Triclinic RbO8 from first principles

The starting structure is a guess, made by putting other elements into another crystal's structure, and relaxing or resizing it with learned potentials.

Method
Structure relaxed by rVV10 in our DFT code. Also run on that structure: the hybrid HSEsol (our DFT code). Relaxed separately: r2SCAN+D3(BJ) (our DFT code).

Computing times, on virtual CPUs of a shared AMD EPYC server
Method | k-points | One run
rVV10 (our DFT code) | 7×7×7 | 58 s on 1 CPU
v2-sregTM (VASP) | 7×7×7 | not given
r2SCAN+D3(BJ) (our DFT code) | 7×7×7 | 55 s on 1 CPU
r2SCAN+D3(BJ) (VASP) | 7×7×7 | not given
HSEsol (our DFT code) | 7×7×7 | 2.3 min on 4 CPUs
One run is the wall time to compute the 9-atom cell from scratch, at fixed geometry with those k-points, plus any analysis of its bands, orbitals and charges, which differs between methods.

HSEsol tends to make a metal's bands too wide and its moments too large, so a GGA is often nearer to measurement. HSEsol is HSE06's screened hybrid on PBEsol in place of PBE. The density of states is a broadened average over interpolated bands, and can be 20% or more from the value at the Fermi level itself. The geometry comes from the rVV10 functional, which tends to make lattice constants too large, by up to about 3%.

Structure
The crystal is triclinic (P-1). Its primitive cell in fractional coordinates:
a, b, c = 5.201, 5.454, 5.279 Å; α, β, γ = 63.96°, 80.2°, 62.34°
O 0.124 0.3025 0.2382
O 0.405 0.2347 0.5423
O 0.325 0.7604 0.4568
O 0.6056 0.6924 0.7655
O 0.3247 0.286 0.0649
O 0.6054 0.2181 0.3736
O 0.5254 0.7438 0.288
O 0.8064 0.676 0.5922
Rb 0.9652 0.9892 0.9152

Properties
Property | rVV10 | r2SCAN+D3(BJ) | HSEsol
Formation energy (eV/atom) | −0.477 | −0.280 | n/a
Bulk modulus (GPa) | n/a | 21 | n/a
Density of states within 0.4 eV of E_F (states/eV per atom) | 0.33 | 0.27 | 0.19
Shear modulus (GPa) | n/a | 6 | n/a

The hybrid HSE06+D3(BJ) in our DFT code has no result, as it relaxes the crystal to another structure.

Stability
At 0 K, rVV10 finds almost no stiffness against one strain, though r2SCAN+D3(BJ) finds no imaginary vibration at the zone centre. r2SCAN+D3(BJ) in the program VASP relaxes the crystal into a higher symmetry, or very nearly so.